Relaxed point defects in TiSnO3 (R-3)

Each is one defect in a periodic cell, named by the atoms that it adds and removes. Nearby atoms may have rearranged, and its site needn't be the most stable one. Unless it was free, the lattice is the bulk crystal's, which may come from another functional.

N in place of one O atom (NO35Sn12Ti12, charge -1), loosely relaxed in r2SCAN+rVV10:
60
Lattice="5.0615 -8.7667 0 -2.5307 -7.3056 6.8473 -7.5922 -1.4611 -6.8473" pbc="T T T"
O -4.159 -10.14 -4.518
O -1.642 -8.865 -4.519
O -4.323 -7.307 -4.509
O -6.699 -5.76 -4.51
O -4.163 -4.505 -4.525
O -6.845 -2.918 -4.505
Ti -5.064 -8.778 -3.462
Ti 0.03 -8.795 -3.487
Ti -7.596 -4.385 -3.464
Ti -2.532 -4.382 -3.45
Ti -2.524 -10.221 -3.42
Ti -5.062 -5.848 -3.424
O -3.261 -11.689 -2.372
O -5.945 -10.13 -2.366
O -0.91 -10.125 -2.36
O -3.432 -8.865 -2.368
O -5.799 -7.314 -2.376
O -0.753 -7.316 -2.382
O -3.441 -5.757 -2.361
O -8.489 -5.722 -2.356
O -5.967 -4.489 -2.364
O -3.323 -2.962 -2.362
O 1.59 -8.849 -2.33
O -0.92 -4.504 -2.341
Sn -5.06 -11.688 -1.234
Sn -0.034 -11.689 -1.219
Sn -7.582 -7.271 -1.22
Sn -2.526 -7.306 -1.238
Sn 2.532 -7.305 -1.209
Sn 0.005 -2.933 -1.189
Sn -5.058 -14.611 1.202
Sn -7.573 -10.224 1.207
Sn -2.53 -10.229 1.245
Sn 2.516 -10.239 1.21
Sn -5.039 -5.884 1.231
Sn -0.022 -5.861 1.199
O -1.787 -14.606 2.349
O -4.161 -13.056 2.338
O 0.895 -13.062 2.344
O 3.433 -11.781 2.331
O 0.722 -10.225 2.346
O -6.706 -8.672 2.337
O 0.913 -7.419 2.322
O -1.786 -5.817 2.346
O -1.64 -11.784 2.368
O -4.332 -10.232 2.372
O -1.623 -8.67 2.364
O -4.166 -7.408 2.395
Ti 2.539 -13.187 3.393
Ti 0.013 -11.688 3.422
Ti -0.015 -8.755 3.431
Ti -2.538 -13.155 3.456
Ti -4.999 -8.77 3.54
Ti -2.565 -7.365 3.524
O 1.802 -14.576 4.516
O -0.9 -13.055 4.505
O 1.637 -11.767 4.475
O -0.709 -10.229 4.502
O -0.845 -7.368 4.497
N -3.434 -8.655 4.59

N in place of one O atom (NO35Sn12Ti12, charge +1), loosely relaxed in r2SCAN+rVV10:
60
Lattice="5.0615 -8.7667 0 -2.5307 -7.3056 6.8473 -7.5922 -1.4611 -6.8473" pbc="T T T"
O -4.182 -10.125 -4.495
O -1.687 -8.839 -4.522
O -6.654 -5.714 -4.524
O -6.89 -2.914 -4.475
O -4.287 -7.246 -4.449
O -4.087 -4.428 -4.39
Ti -0.149 -8.705 -3.471
Ti -2.591 -10.241 -3.405
Ti -5.066 -8.74 -3.437
Ti -5.108 -5.812 -3.415
Ti -7.629 -4.387 -3.423
Ti -2.565 -4.406 -3.148
O -5.982 -10.094 -2.363
O -0.947 -10.086 -2.352
O -5.82 -7.287 -2.366
O -0.797 -7.298 -2.369
O -8.488 -5.811 -2.402
O -3.305 -11.704 -2.348
O -3.451 -8.861 -2.335
O 1.601 -8.768 -2.28
O -5.994 -4.461 -2.338
O -3.336 -2.868 -2.278
O -3.446 -5.731 -2.215
O -0.9 -4.58 -2.147
Sn -7.655 -7.391 -1.26
Sn -5.126 -11.682 -1.229
Sn -0.101 -11.646 -1.191
Sn 2.602 -7.207 -1.208
Sn 0.072 -2.928 -1.24
Sn -2.542 -7.363 -1.142
Sn -5.047 -14.463 1.245
Sn -7.621 -10.293 1.241
Sn -2.473 -10.274 1.209
Sn 2.577 -10.244 1.187
Sn -5.14 -5.822 1.172
Sn 0.047 -5.849 1.16
O -1.512 -8.652 2.134
O -1.789 -5.867 2.243
O 0.905 -13.087 2.315
O 3.432 -11.819 2.329
O 0.789 -10.248 2.328
O -4.262 -7.388 2.296
O 0.925 -7.374 2.33
O -1.861 -14.584 2.357
O -4.165 -12.888 2.425
O -1.606 -11.799 2.356
O -6.741 -8.69 2.365
O -3.869 -10.012 2.909
Ti -2.54 -7.363 3.201
Ti 2.533 -13.212 3.388
Ti 0.056 -11.703 3.384
Ti 0.018 -8.775 3.375
Ti -2.527 -13.103 3.465
Ti -5.248 -8.595 3.519
N -3.382 -9.132 3.987
O 1.812 -14.73 4.4
O -0.665 -10.249 4.445
O -0.998 -7.487 4.417
O -0.884 -13.035 4.495
O 1.653 -11.857 4.49
